Relaxed structures: Fm-3m NdSb(100) on P63/mmc Lu(0001)

8 cells of NdSb(100) on 15 of Lu(0001), with [010] along [7-5-20]; the film is strained by +0.7% and −3.1% in the plane and +0.4% along its normal. The learned potential PET-MAD placed the film on the substrate, for up to three pairs of terminations. DFT then relaxed up to 6 Å on each side of the interface, with the rest of the substrate held and the rest of the film rigid, and the same atoms of each slab alone.

The interface (75 Lu, 32 Nd and 32 Sb atoms), relaxed in r2SCAN+rVV10:
139
Lattice="-3.4998 12.1238 0 -12.2494 -3.0309 0 0 0 38.4" pbc="T T F"
Lu -10.502 -2.031 7.398
Lu -12.252 1 7.398
Lu -8.753 1 7.398
Lu -5.253 1 7.398
Lu -1.753 1 7.398
Lu -14.002 4.031 7.398
Lu -10.502 4.031 7.398
Lu -7.003 4.031 7.398
Lu -3.503 4.031 7.398
Lu -12.252 7.061 7.398
Lu -8.753 7.061 7.398
Lu -5.253 7.061 7.398
Lu -10.502 10.092 7.398
Lu -7.003 10.092 7.398
Lu -3.503 10.092 7.398
Lu -12.252 -1.01 10.023
Lu -8.752 -1.01 10.023
Lu -5.252 -1.01 10.023
Lu -10.502 2.021 10.023
Lu -7.002 2.021 10.023
Lu -3.502 2.021 10.023
Lu -12.252 5.052 10.023
Lu -8.752 5.052 10.023
Lu -5.252 5.052 10.023
Lu -1.752 5.052 10.023
Lu -14.002 8.083 10.023
Lu -10.502 8.083 10.023
Lu -7.002 8.083 10.023
Lu -3.502 8.083 10.023
Lu -5.252 11.114 10.023
Lu -10.499 -2.021 12.737
Lu -12.249 1.01 12.737
Lu -8.75 1.01 12.737
Lu -5.25 1.01 12.737
Lu -1.75 1.01 12.737
Lu -13.999 4.041 12.737
Lu -10.499 4.041 12.737
Lu -7 4.041 12.737
Lu -3.5 4.041 12.737
Lu -12.249 7.072 12.737
Lu -8.75 7.072 12.737
Lu -5.25 7.072 12.737
Lu -10.499 10.103 12.737
Lu -7 10.103 12.737
Lu -3.5 10.103 12.737
Lu -5.214 -0.94 15.414
Lu -10.528 1.971 15.44
Lu -7.038 2.067 15.448
Lu -12.297 4.98 15.41
Lu -3.571 8.099 15.45
Lu -5.232 11.168 15.443
Lu -12.159 -1.06 15.48
Lu -8.672 -1.033 15.451
Lu -3.492 2.096 15.472
Lu -1.811 5.012 15.478
Lu -8.85 5.064 15.481
Lu -5.369 5.121 15.51
Lu -13.952 8.023 15.451
Lu -10.5 8.075 15.456
Lu -7.07 8.162 15.484
Lu -8.83 0.842 18.078
Lu -5.302 1.155 18.09
Lu -14.175 4.032 18.09
Lu -3.423 10.282 18.089
Lu -10.152 -2.22 18.166
Lu -12.359 0.953 18.165
Lu -1.748 1.149 18.164
Lu -10.643 3.819 18.2
Lu -7.312 3.985 18.221
Lu -3.792 4.209 18.21
Lu -12.137 6.847 18.16
Lu -5.384 7.349 18.228
Lu -10.241 10.087 18.173
Lu -6.875 10.336 18.217
Lu -8.714 7.021 18.27
Sb -8.21 -0.93 20.688
Sb -5.772 2.834 20.745
Sb -3.621 6.527 20.737
Sb -13.831 7.491 20.695
Sb -7.678 8.794 20.73
Sb -9.738 5.221 20.75
Sb -2.049 0.391 21.033
Sb -11.923 1.482 21.064
Nd -11.316 -1.609 21.297
Nd -5.098 -0.269 21.291
Nd -8.878 2.164 21.297
Nd -2.678 3.503 21.323
Nd -12.842 4.463 21.293
Nd -6.661 5.824 21.333
Nd -10.779 8.2 21.302
Nd -4.591 9.545 21.298
Sb -11.172 -1.692 24.336
Nd -8.12 -0.931 24.288
Sb -5.047 -0.214 24.338
Nd -1.978 0.536 24.304
Nd -12.004 1.356 24.311
Sb -8.937 2.113 24.341
Nd -5.864 2.826 24.29
Sb -12.884 4.391 24.34
Nd -9.823 5.139 24.291
Nd -3.674 6.608 24.291
Nd -13.798 7.41 24.287
Sb -10.73 8.161 24.34
Nd -7.66 8.887 24.294
Sb -4.596 9.627 24.341
Sb -2.81 3.583 24.351
Sb -6.752 5.865 24.355
Nd -11.145 -1.706 27.49
Sb -8.086 -0.946 27.48
Nd -5.021 -0.19 27.49
Sb -1.961 0.57 27.48
Sb -12.023 1.327 27.48
Nd -8.958 2.083 27.49
Sb -5.899 2.843 27.48
Nd -2.833 3.598 27.49
Nd -12.895 4.356 27.49
Sb -9.836 5.116 27.48
Nd -6.77 5.872 27.49
Sb -3.711 6.632 27.48
Sb -13.773 7.389 27.48
Nd -10.708 8.145 27.49
Sb -7.648 8.905 27.48
Nd -4.583 9.66 27.49
Nd -8.081 -0.941 30.672
Nd -1.957 0.575 30.672
Nd -12.019 1.332 30.672
Nd -5.894 2.848 30.672
Nd -9.831 5.121 30.672
Nd -3.707 6.637 30.672
Nd -13.769 7.394 30.672
Nd -7.644 8.91 30.672
Sb -11.146 -1.697 30.813
Sb -5.021 -0.182 30.813
Sb -8.959 2.091 30.813
Sb -2.834 3.607 30.813
Sb -12.896 4.365 30.813
Sb -6.771 5.88 30.813
Sb -10.709 8.153 30.813
Sb -4.584 9.669 30.813

The strained slab of Fm-3m NdSb(100) alone (32 Nd and 32 Sb atoms), relaxed in r2SCAN+rVV10:
64
Lattice="-3.4998 12.1238 0 -12.2494 -3.0309 0 0 0 23.04" pbc="T T F"
Sb -8.107 -0.939 6.695
Sb -1.982 0.576 6.695
Sb -12.044 1.334 6.695
Sb -5.919 2.85 6.695
Sb -9.857 5.123 6.695
Sb -3.732 6.638 6.695
Sb -13.794 7.396 6.695
Sb -7.669 8.912 6.695
Nd -11.169 -1.697 6.88
Nd -5.044 -0.182 6.88
Nd -8.982 2.092 6.88
Nd -2.857 3.607 6.88
Nd -12.919 4.365 6.88
Nd -6.794 5.88 6.88
Nd -10.732 8.154 6.88
Nd -4.607 9.669 6.88
Nd -8.107 -0.944 9.945
Nd -1.982 0.571 9.945
Nd -12.044 1.329 9.945
Nd -5.92 2.845 9.945
Nd -9.857 5.118 9.945
Nd -3.732 6.633 9.945
Nd -13.794 7.391 9.945
Nd -7.669 8.907 9.945
Sb -11.169 -1.702 9.988
Sb -5.045 -0.186 9.988
Sb -8.982 2.087 9.988
Sb -2.857 3.603 9.988
Sb -12.919 4.36 9.988
Sb -6.795 5.876 9.988
Sb -10.732 8.149 9.988
Sb -4.607 9.665 9.988
Nd -11.168 -1.709 13.163
Sb -8.108 -0.949 13.153
Nd -5.043 -0.193 13.163
Sb -1.984 0.567 13.153
Sb -12.046 1.324 13.153
Nd -8.98 2.08 13.163
Sb -5.921 2.84 13.153
Nd -2.856 3.595 13.163
Nd -12.918 4.353 13.163
Sb -9.858 5.113 13.153
Nd -6.793 5.869 13.163
Sb -3.734 6.628 13.153
Sb -13.796 7.386 13.153
Nd -10.73 8.142 13.163
Sb -7.671 8.902 13.153
Nd -4.606 9.657 13.163
Nd -8.104 -0.944 16.345
Nd -1.979 0.572 16.345
Nd -12.041 1.329 16.345
Nd -5.917 2.845 16.345
Nd -9.854 5.118 16.345
Nd -3.729 6.634 16.345
Nd -13.791 7.391 16.345
Nd -7.667 8.907 16.345
Sb -11.169 -1.7 16.486
Sb -5.044 -0.185 16.486
Sb -8.981 2.088 16.486
Sb -2.857 3.604 16.486
Sb -12.919 4.362 16.486
Sb -6.794 5.877 16.486
Sb -10.731 8.15 16.486
Sb -4.606 9.666 16.486
